Relaxed point defects in In2SnS (I-42d)

Each is one defect in a periodic cell, named by the atoms that it adds and removes. Nearby atoms may have rearranged, and its site needn't be the most stable one. Unless it was free, the lattice is the bulk crystal's, which may come from another functional.

One interstitial H atom (HIn24S12Sn12, charge +1), relaxed in HSE06:
49
Lattice="3.0988 -9.2963 -6.3636 3.0988 9.2963 -6.3636 9.2963 -3.0988 6.3636" pbc="T T T"
Sn 6.192 -3.226 -9.587
Sn 6.167 3.079 -9.527
In 7.704 -1.469 -8.092
In 4.653 1.381 -7.954
In 4.628 -4.78 -7.92
H 9.601 -4.513 -7.047
S 6.223 -0.062 -6.404
Sn 9.295 3.09 -6.357
S 6.185 6.172 -6.36
S 6.229 -6.185 -6.35
Sn 3.104 -3.104 -6.34
Sn 9.177 -2.91 -6.212
In 4.745 -7.698 -4.782
In 13.886 -4.708 -4.796
In 4.753 -1.539 -4.775
In 7.689 1.447 -4.826
In 4.773 4.574 -4.82
In 7.593 -4.641 -4.678
In 11.112 -1.569 -4.74
S 6.175 -9.274 -3.197
Sn 9.309 -6.206 -3.173
S 12.431 -3.174 -3.195
Sn 9.309 -0.114 -3.205
Sn 3.097 -0.017 -3.172
S 6.216 3 -3.238
S 12.359 3.102 -3.179
S 6.151 -3.098 -3.144
In 7.971 4.303 -1.822
In 7.745 -7.854 -1.584
In 4.624 -4.576 -1.578
In 10.838 -4.567 -1.558
In 1.541 -1.677 -1.598
In 7.747 -1.7 -1.56
In 4.644 1.623 -1.576
In 10.874 1.569 -1.637
In 10.882 -10.749 -1.538
S 9.326 -9.293 0.004
S 9.288 -3.126 0.038
Sn 12.386 -0.075 -0.011
Sn 0.036 -0.017 0.017
Sn 6.204 -0.021 0.001
S 9.324 3.025 -0.023
In 10.739 -7.732 1.621
In 7.807 -4.639 1.612
In 10.722 -1.57 1.621
In 4.476 -1.533 1.556
In 7.834 1.526 1.6
Sn 6.185 -2.995 3.171
S 9.275 -0.012 3.192

One interstitial H atom (HIn24S12Sn12, atomic moments summing to 0.6 μB), relaxed in HSE06:
49
Lattice="3.0988 -9.2963 -6.3636 3.0988 9.2963 -6.3636 9.2963 -3.0988 6.3636" pbc="T T T"
Sn 6.177 -3.19 -9.59
In 7.742 -1.464 -8.09
In 4.585 1.448 -8.114
In 4.617 -4.709 -7.87
S 6.178 0.023 -6.695
Sn 9.232 -3.068 -6.385
S 6.193 6.152 -6.362
S 6.218 -6.177 -6.323
Sn 3.263 -2.896 -6.221
Sn 9.206 2.909 -6.201
In 11 -1.538 -4.902
In 4.748 -7.73 -4.789
In 13.852 -4.676 -4.786
In 4.729 4.586 -4.822
In 7.659 -4.637 -4.708
In 7.445 1.288 -4.664
In 4.983 -1.318 -4.614
H 6.345 -0.11 -3.82
S 12.357 -3.118 -3.281
S 6.204 -9.289 -3.242
Sn 3.082 -6.163 -3.236
Sn 2.977 -0.008 -3.163
S 6.146 3.076 -3.173
S 12.368 3.104 -3.171
Sn 9.248 6.184 -3.167
Sn 9.304 -6.191 -3.111
S 6.195 -3.183 -3.066
Sn 9.463 -0.064 -3.13
In 10.852 -10.757 -1.624
In 7.708 -7.858 -1.562
In 1.515 -1.716 -1.559
In 7.77 -1.69 -1.61
In 4.574 1.644 -1.603
In 7.681 4.535 -1.581
In 4.642 -4.674 -1.504
In 10.901 -4.548 -1.544
In 10.846 1.721 -1.539
Sn 6.197 0 -0.072
S 9.373 -9.253 -0.024
S 9.249 -3.148 0.027
Sn 12.355 -0.078 -0.045
S 9.256 3.104 0.007
In 4.564 -1.554 1.548
In 10.807 -7.635 1.552
In 7.775 -4.678 1.602
In 10.654 -1.547 1.589
In 7.782 1.542 1.599
S 9.266 0.036 3.192
Sn 9.296 -3.096 6.359

One interstitial H atom (HIn24S12Sn12, charge -1), relaxed in HSE06:
49
Lattice="3.0988 -9.2963 -6.3636 3.0988 9.2963 -6.3636 9.2963 -3.0988 6.3636" pbc="T T T"
Sn 6.194 -3.199 -9.582
In 7.714 -1.444 -8.071
In 4.583 1.472 -8.114
In 4.617 -4.713 -7.867
S 6.206 0.084 -6.679
Sn 9.244 -3.041 -6.38
Sn 3.098 3.027 -6.358
S 6.184 6.156 -6.37
S 6.233 -6.187 -6.327
Sn 15.458 -3.089 -6.346
Sn 3.306 -2.875 -6.21
Sn 9.164 2.967 -6.223
In 11 -1.521 -4.851
In 4.752 -7.728 -4.798
In 13.846 -4.693 -4.764
In 4.771 4.571 -4.791
In 7.679 -4.636 -4.714
In 7.541 1.286 -4.657
In 4.993 -1.278 -4.576
H 6.334 -0.216 -3.816
Sn 3.063 -6.165 -3.268
S 12.359 -3.134 -3.253
S 6.198 -9.287 -3.242
Sn 2.919 -0.055 -3.188
S 6.178 3.042 -3.155
S 12.357 3.099 -3.192
Sn 9.255 6.168 -3.173
Sn 9.31 -6.201 -3.11
S 6.195 -3.214 -3.07
Sn 9.442 -0.041 -3.132
In 10.83 -10.747 -1.622
In 7.678 -7.822 -1.555
In 7.771 -1.698 -1.642
In 4.545 1.597 -1.644
In 7.678 4.538 -1.574
In 4.635 -4.665 -1.549
In 10.905 -4.564 -1.53
In 1.466 -1.71 -1.54
In 10.892 1.674 -1.526
Sn 6.191 -0.014 -0.097
S 9.353 -9.233 -0.032
S 9.259 -3.141 0.013
S 9.268 3.098 -0.003
In 10.812 -7.614 1.526
In 4.568 -1.561 1.545
In 7.782 -4.674 1.565
In 10.644 -1.533 1.61
In 7.767 1.552 1.565
S 9.241 0.053 3.189
